Relaxed structures: Fd-3m Si(100) on P63mc BeO(10-10)

5 cells of Si(100) on 6 of BeO(10-10), with [001] along [1-210]; the film is strained by −1.0% and −3.5% in the plane and +2.1% along its normal. The learned potential PET-MAD placed the film on the substrate, for up to three pairs of terminations. DFT then relaxed up to 6 Å on each side of the interface, with the rest of the substrate held and the rest of the film rigid, and the same atoms of each slab alone.

The interface (Be84H10O84Si85), relaxed in r2SCAN+rVV10:
263
Lattice="-5.3774 0 0 -2.6887 -13.0987 0 0 0 53.76" pbc="T T F"
O -5.379 -10.356 6.902
O -2.69 -10.356 6.902
O -5.379 -5.989 6.902
O -2.69 -5.989 6.902
O -5.379 -1.623 6.902
O -2.69 -1.623 6.902
Be -5.379 -8.872 7.125
Be -2.69 -8.872 7.125
Be -5.379 -4.506 7.125
Be -2.69 -4.506 7.125
Be -5.379 -0.14 7.125
Be -2.69 -0.14 7.125
Be -6.723 -10.902 7.536
Be -4.034 -10.902 7.536
Be -4.034 -6.535 7.536
Be -1.345 -6.535 7.536
Be -4.034 -2.169 7.536
Be -1.345 -2.169 7.536
O -6.724 -12.56 7.602
O -4.035 -12.56 7.602
O -6.724 -8.194 7.602
O -4.035 -8.194 7.602
O -4.035 -3.828 7.602
O -1.346 -3.828 7.602
O -6.723 -10.377 9.194
O -4.034 -10.377 9.194
Be -6.722 -8.747 9.225
Be -4.033 -8.747 9.225
O -4.034 -6.01 9.194
O -1.345 -6.01 9.194
Be -4.033 -4.381 9.225
Be -1.344 -4.381 9.225
O -4.034 -1.644 9.194
O -1.345 -1.644 9.194
Be -4.033 -0.015 9.225
Be -1.344 -0.015 9.225
Be -5.378 -10.906 9.946
Be -2.689 -10.906 9.946
Be -5.378 -6.539 9.946
Be -2.689 -6.539 9.946
Be -5.378 -2.173 9.946
Be -2.689 -2.173 9.946
O -5.377 -12.562 9.953
O -2.689 -12.562 9.953
O -5.377 -8.195 9.953
O -2.689 -8.195 9.953
O -5.377 -3.829 9.953
O -2.689 -3.829 9.953
O -5.377 -10.383 11.507
O -2.689 -10.383 11.507
Be -5.377 -8.733 11.507
Be -2.689 -8.733 11.507
O -5.377 -6.016 11.507
O -2.689 -6.016 11.507
Be -5.377 -4.366 11.507
Be -2.689 -4.366 11.507
O -5.377 -1.65 11.507
O -2.689 -1.65 11.507
Be -2.689 0 11.507
Be 0 0 11.507
O -6.722 -12.566 12.283
O -4.033 -12.566 12.283
Be -6.722 -10.916 12.283
Be -4.033 -10.916 12.283
O -6.722 -8.2 12.283
O -4.033 -8.2 12.283
Be -4.033 -6.549 12.283
Be -1.344 -6.549 12.283
O -4.033 -3.833 12.283
O -1.344 -3.833 12.283
Be -4.033 -2.183 12.283
Be -1.344 -2.183 12.283
O -6.722 -10.383 13.836
O -4.033 -10.383 13.836
Be -6.722 -8.733 13.836
Be -4.033 -8.733 13.836
O -4.033 -6.016 13.836
O -1.344 -6.016 13.836
Be -4.033 -4.366 13.836
Be -1.344 -4.366 13.836
O -4.033 -1.65 13.836
O -1.344 -1.65 13.836
Be -4.033 0 13.836
Be -1.344 0 13.836
O -5.377 -12.566 14.612
O -2.689 -12.566 14.612
Be -5.377 -10.916 14.612
Be -2.689 -10.916 14.612
O -5.377 -8.2 14.612
O -2.689 -8.2 14.612
Be -5.377 -6.549 14.612
Be -2.689 -6.549 14.612
O -5.377 -3.833 14.612
O -2.689 -3.833 14.612
Be -5.377 -2.183 14.612
Be -2.689 -2.183 14.612
O -5.377 -10.383 16.164
O -2.689 -10.383 16.164
Be -5.377 -8.733 16.164
Be -2.689 -8.733 16.164
O -5.377 -6.016 16.164
O -2.689 -6.016 16.164
Be -5.377 -4.366 16.164
Be -2.689 -4.366 16.164
O -5.377 -1.65 16.164
O -2.689 -1.65 16.164
Be -2.689 0 16.164
Be 0 0 16.164
O -6.722 -12.566 16.94
O -4.033 -12.566 16.94
Be -6.722 -10.916 16.94
Be -4.033 -10.916 16.94
O -6.722 -8.2 16.94
O -4.033 -8.2 16.94
Be -4.033 -6.549 16.94
Be -1.344 -6.549 16.94
O -4.033 -3.833 16.94
O -1.344 -3.833 16.94
Be -4.033 -2.183 16.94
Be -1.344 -2.183 16.94
Be -4.035 -13.089 18.516
O -6.714 -10.388 18.492
O -4.038 -10.383 18.505
Be -6.727 -8.739 18.492
Be -4.043 -8.728 18.504
O -4.041 -6.021 18.481
O -1.36 -6.013 18.482
Be -4.032 -4.362 18.483
Be -1.345 -4.357 18.495
O -4.016 -1.645 18.484
O -1.347 -1.64 18.498
Be -4.027 0.001 18.504
Be -2.688 -10.921 19.244
Be -5.387 -6.564 19.22
Be -2.71 -6.551 19.241
O -5.357 -3.829 19.244
Be -5.368 -2.188 19.224
O -5.396 -12.565 19.316
O -2.669 -12.561 19.285
Be -5.371 -10.921 19.28
O -5.407 -8.209 19.278
O -2.68 -8.193 19.269
O -2.704 -3.823 19.259
Be -2.679 -2.182 19.271
O -5.416 -6.005 20.747
O -2.646 -10.357 20.784
Be -2.758 -8.702 20.847
O -2.717 -5.996 20.816
Be -5.412 -4.367 20.822
Be -2.645 -4.354 20.839
O -5.33 -1.656 20.751
O -5.399 -10.36 20.893
Be -5.347 -8.711 20.892
O -2.691 -1.657 20.901
Be -2.618 -0.014 20.934
Be -0.061 -0.019 20.866
Be -6.734 -10.984 21.406
Be -1.365 -6.515 21.379
Be -4.045 -2.286 21.433
O -4.014 -12.51 21.536
O -4.052 -8.114 21.489
O -1.332 -3.85 21.477
Be -4.109 -6.574 21.558
Be -1.278 -2.298 21.604
Be -3.984 -10.944 21.651
O -6.749 -8.076 21.717
O -4.004 -3.857 21.67
O -6.728 -12.541 21.797
Si -4.15 -4.997 23.302
Si -1.68 -8.183 23.521
Si -6.936 -13.079 23.571
Si -3.453 -9.858 23.61
Si -0.577 -1.699 23.628
Si -2.38 -6.06 24.529
Si -5.121 -8.75 24.786
Si -5.031 -3.456 24.832
Si -2.37 -0.797 24.784
Si -2.36 -11.356 24.959
Si -3.776 -7.3 26.064
Si -1.054 -4.825 26.099
Si -3.641 -2.192 26.193
Si -3.783 -12.622 26.257
Si -6.354 -10.049 26.268
Si -2.406 -8.659 27.502
Si -5.067 -6.056 27.546
Si -5.048 -0.867 27.543
Si -2.326 -3.499 27.568
Si -5.043 -11.313 27.654
Si -6.397 -12.627 28.946
Si -3.708 -10.008 28.946
Si -6.397 -7.388 28.946
Si -3.708 -4.768 28.946
Si -1.019 -2.148 28.946
Si -2.364 -11.317 30.331
Si -5.053 -8.698 30.331
Si -2.364 -6.078 30.331
Si -5.053 -3.458 30.331
Si -2.364 -0.839 30.331
Si -3.708 -12.627 31.717
Si -6.397 -10.008 31.717
Si -3.708 -7.388 31.717
Si -1.019 -4.768 31.717
Si -3.708 -2.148 31.717
Si -5.053 -11.317 33.103
Si -2.364 -8.698 33.103
Si -5.053 -6.078 33.103
Si -2.364 -3.458 33.103
Si -5.053 -0.839 33.103
Si -6.397 -12.627 34.488
Si -3.708 -10.008 34.488
Si -6.397 -7.388 34.488
Si -3.708 -4.768 34.488
Si -1.019 -2.148 34.488
Si -2.364 -11.317 35.874
Si -5.053 -8.698 35.874
Si -2.364 -6.078 35.874
Si -5.053 -3.458 35.874
Si -2.364 -0.839 35.874
Si -3.708 -12.627 37.259
Si -6.397 -10.008 37.259
Si -3.708 -7.388 37.259
Si -1.019 -4.768 37.259
Si -3.708 -2.148 37.259
Si -5.053 -11.317 38.645
Si -2.364 -8.698 38.645
Si -5.053 -6.078 38.645
Si -2.364 -3.458 38.645
Si -5.053 -0.839 38.645
Si -6.397 -12.627 40.03
Si -3.708 -10.008 40.03
Si -6.397 -7.388 40.03
Si -3.708 -4.768 40.03
Si -1.019 -2.148 40.03
Si -2.361 -11.315 41.411
Si -5.049 -8.696 41.411
Si -2.361 -6.076 41.411
Si -5.049 -3.456 41.411
Si -2.361 -0.837 41.411
Si -3.686 -12.644 42.792
Si -6.374 -10.024 42.792
Si -3.685 -7.404 42.792
Si -0.997 -4.785 42.792
Si -3.686 -2.165 42.792
Si -5.027 -11.335 44.172
Si -2.338 -8.715 44.172
Si -5.027 -6.096 44.172
Si -2.338 -3.476 44.172
Si -5.027 -0.856 44.172
Si -6.603 -12.406 45.489
Si -3.914 -9.786 45.489
Si -6.603 -7.166 45.489
Si -3.914 -4.546 45.489
Si -1.226 -1.927 45.489
H -7.63 -11.349 45.685
H -4.941 -8.729 45.685
H -2.252 -6.109 45.685
H -4.941 -3.489 45.685
H -2.252 -0.87 45.685
H -6.247 -12.794 46.877
H -3.558 -10.174 46.877
H -6.247 -7.554 46.877
H -3.558 -4.935 46.877
H -0.869 -2.315 46.877

The strained slab of Fd-3m Si(100) alone (H10Si85), relaxed in r2SCAN+rVV10:
95
Lattice="-5.3774 0 0 -2.6887 -13.0987 0 0 0 38.4" pbc="T T F"
Si -3.386 -9.64 7.403
Si -0.622 -1.818 7.512
Si -4.426 -5.46 7.752
Si -4.442 -0.241 8.128
Si -1.802 -8.109 8.181
Si -2.489 -11.259 8.891
Si -5.049 -8.761 8.86
Si -2.495 -6.017 8.911
Si -5.009 -3.48 8.876
Si -2.329 -0.906 8.868
Si -3.85 -12.566 10.3
Si -6.415 -10.074 10.291
Si -3.876 -7.357 10.327
Si -1.083 -4.728 10.274
Si -3.707 -2.191 10.315
Si -2.43 -8.698 11.648
Si -5.121 -0.824 11.638
Si -5.158 -6.031 11.713
Si -2.404 -3.461 11.732
Si -5.121 -11.307 11.76
Si -6.463 -12.619 13.081
Si -3.774 -9.999 13.081
Si -6.463 -7.379 13.081
Si -3.774 -4.76 13.081
Si -1.085 -2.14 13.081
Si -2.43 -11.309 14.467
Si -5.119 -8.689 14.467
Si -2.43 -6.07 14.467
Si -5.119 -3.45 14.467
Si -2.43 -0.83 14.467
Si -3.774 -12.619 15.852
Si -6.463 -9.999 15.852
Si -3.774 -7.379 15.852
Si -1.085 -4.76 15.852
Si -3.774 -2.14 15.852
Si -5.119 -11.309 17.238
Si -2.43 -8.689 17.238
Si -5.119 -6.07 17.238
Si -2.43 -3.45 17.238
Si -5.119 -0.83 17.238
Si -6.463 -12.619 18.624
Si -3.774 -9.999 18.624
Si -6.463 -7.379 18.624
Si -3.774 -4.76 18.624
Si -1.085 -2.14 18.624
Si -2.43 -11.309 20.009
Si -5.119 -8.689 20.009
Si -2.43 -6.07 20.009
Si -5.119 -3.45 20.009
Si -2.43 -0.83 20.009
Si -3.774 -12.619 21.395
Si -6.463 -9.999 21.395
Si -3.774 -7.379 21.395
Si -1.085 -4.76 21.395
Si -3.774 -2.14 21.395
Si -5.119 -11.309 22.78
Si -2.43 -8.689 22.78
Si -5.119 -6.07 22.78
Si -2.43 -3.45 22.78
Si -5.119 -0.83 22.78
Si -6.463 -12.619 24.166
Si -3.774 -9.999 24.166
Si -6.463 -7.379 24.166
Si -3.774 -4.76 24.166
Si -1.085 -2.14 24.166
Si -2.427 -11.307 25.546
Si -5.115 -8.687 25.546
Si -2.427 -6.067 25.546
Si -5.115 -3.448 25.546
Si -2.427 -0.828 25.546
Si -3.752 -12.635 26.928
Si -6.44 -10.016 26.928
Si -3.752 -7.396 26.928
Si -1.063 -4.776 26.928
Si -3.752 -2.156 26.928
Si -5.093 -11.327 28.307
Si -2.404 -8.707 28.307
Si -5.093 -6.087 28.307
Si -2.404 -3.467 28.307
Si -5.093 -0.848 28.307
Si -6.669 -12.397 29.625
Si -3.981 -9.777 29.625
Si -6.669 -7.158 29.625
Si -3.98 -4.538 29.625
Si -1.292 -1.918 29.625
H -7.696 -11.34 29.82
H -5.007 -8.72 29.82
H -2.318 -6.101 29.82
H -5.007 -3.481 29.82
H -2.318 -0.861 29.82
H -6.313 -12.785 31.013
H -3.624 -10.166 31.013
H -6.313 -7.546 31.013
H -3.624 -4.926 31.013
H -0.935 -2.306 31.013
